Relaxed structures: Cmcm AgCuS(010) on P4/nmm SrTiN2(001)

1 cell of AgCuS(010) on 2 of SrTiN2(001), with [100] along [100]; the film is strained by −1.5% and −4.4% in the plane and +2.6% along its normal. The learned potential PET-MAD placed the film on the substrate, for up to three pairs of terminations. DFT then relaxed up to 6 Å on each side of the interface, with the rest of the substrate held and the rest of the film rigid, and the same atoms of each slab alone.

The interface (14 Ag, 14 Cu, 24 N, 14 S, 12 Sr and 12 Ti atoms), relaxed in r2SCAN+rVV10:
90
Lattice="3.877 0 0 0 7.7541 0 0 0 60.48" pbc="T T F"
Sr 0.007 1.942 6.812
Sr 0.007 5.819 6.812
N 1.942 0 6.969
N 1.942 3.877 6.969
Ti 1.94 0.003 8.785
Ti 1.94 3.88 8.785
N 3.875 0.002 9.445
N 1.935 1.941 9.447
N 3.875 3.879 9.445
N 1.935 5.818 9.447
Ti 0 1.94 10.103
Ti 0 5.817 10.103
N 0 1.939 11.931
N 0 5.816 11.931
Sr 1.939 0 12.037
Sr 1.939 3.877 12.037
Sr 0 1.939 14.527
Sr 0 5.816 14.527
N 1.939 0 14.634
N 1.939 3.877 14.634
Ti 1.939 0 16.462
Ti 1.939 3.877 16.462
N 0 0 17.128
N 1.939 1.939 17.128
N 0 3.877 17.128
N 1.939 5.816 17.128
Ti 0 1.939 17.795
Ti 0 5.816 17.795
N 0 1.939 19.623
N 0 5.816 19.623
Sr 1.939 0 19.729
Sr 1.939 3.877 19.729
Sr 0 1.939 22.219
Sr 0 5.816 22.219
N 1.939 0 22.326
N 1.939 3.877 22.326
Ti 1.94 -0.001 24.152
Ti 1.94 3.877 24.16
N 1.941 1.936 24.797
N 0.001 3.876 24.807
N 1.941 5.817 24.798
N 0.002 7.753 24.779
Ti 0.003 1.93 25.473
Ti 0.002 5.822 25.474
N 0.002 1.882 27.274
N 0.002 5.867 27.276
Sr 1.938 7.752 27.514
Sr 1.957 3.875 27.557
S 0.038 3.851 30.037
Cu 1.977 3.847 31.176
Ag 0.042 1.832 31.366
Ag 0.043 5.862 31.375
Cu 1.983 7.724 32.075
S 0.045 7.727 32.983
S 1.984 3.84 33.461
Cu 0.046 3.84 34.6
Ag 1.984 1.924 34.969
Ag 1.984 5.755 34.969
Cu 0.046 7.718 35.289
S 1.984 7.716 36.41
S 0.045 3.839 36.893
Cu 1.984 3.837 38.06
Ag 0.044 1.896 38.368
Ag 0.046 5.776 38.379
Cu 1.984 7.716 38.69
S 0.046 7.716 39.856
S 1.984 3.839 40.339
Cu 0.045 3.837 41.506
Ag 1.982 1.896 41.814
Ag 1.985 5.776 41.824
Cu 0.045 7.716 42.136
S 1.984 7.716 43.302
S 0.045 3.839 43.785
Cu 1.984 3.837 44.952
Ag 0.044 1.896 45.26
Ag 0.046 5.776 45.27
Cu 1.984 7.716 45.582
S 0.046 7.716 46.748
S 1.984 3.839 47.231
Cu 0.044 3.833 48.383
Ag 1.984 1.866 48.66
Ag 1.985 5.799 48.678
Cu 0.048 7.711 49.037
S 1.987 7.716 50.193
S 0.049 3.837 50.707
Cu 1.989 3.824 51.551
Ag 0.051 1.866 52.164
Ag 0.051 5.8 52.165
Cu 1.992 7.71 52.551
S 0.053 7.712 53.657

The strained slab of Cmcm AgCuS(010) alone (14 Ag, 14 Cu and 14 S atoms), relaxed in r2SCAN+rVV10:
42
Lattice="3.877 0 0 0 7.7541 0 0 0 38.4" pbc="T T F"
S 0.053 3.831 7.385
Cu 1.992 3.832 8.467
Ag 0.052 1.915 8.872
Ag 0.052 5.748 8.871
Cu 1.992 7.704 9.49
S 0.053 7.71 10.339
S 1.988 3.835 10.833
Cu 0.05 3.834 11.973
Ag 1.987 1.93 12.362
Ag 1.988 5.736 12.371
Cu 0.048 7.71 12.651
S 1.987 7.713 13.79
S 0.048 3.837 14.274
Cu 1.986 3.835 15.44
Ag 0.047 1.893 15.748
Ag 0.049 5.773 15.759
Cu 1.987 7.713 16.07
S 0.048 7.713 17.236
S 1.986 3.837 17.719
Cu 0.048 3.835 18.886
Ag 1.985 1.893 19.194
Ag 1.987 5.773 19.205
Cu 0.048 7.713 19.516
S 1.987 7.713 20.682
S 0.048 3.837 21.165
Cu 1.986 3.835 22.332
Ag 0.047 1.893 22.64
Ag 0.049 5.773 22.651
Cu 1.987 7.713 22.962
S 0.048 7.713 24.128
S 1.986 3.837 24.611
Cu 0.047 3.831 25.763
Ag 1.987 1.864 26.04
Ag 1.987 5.797 26.058
Cu 0.05 7.709 26.417
S 1.99 7.713 27.573
S 0.052 3.834 28.087
Cu 1.991 3.822 28.931
Ag 0.054 1.864 29.544
Ag 0.053 5.798 29.545
Cu 1.994 7.708 29.931
S 0.056 7.709 31.037
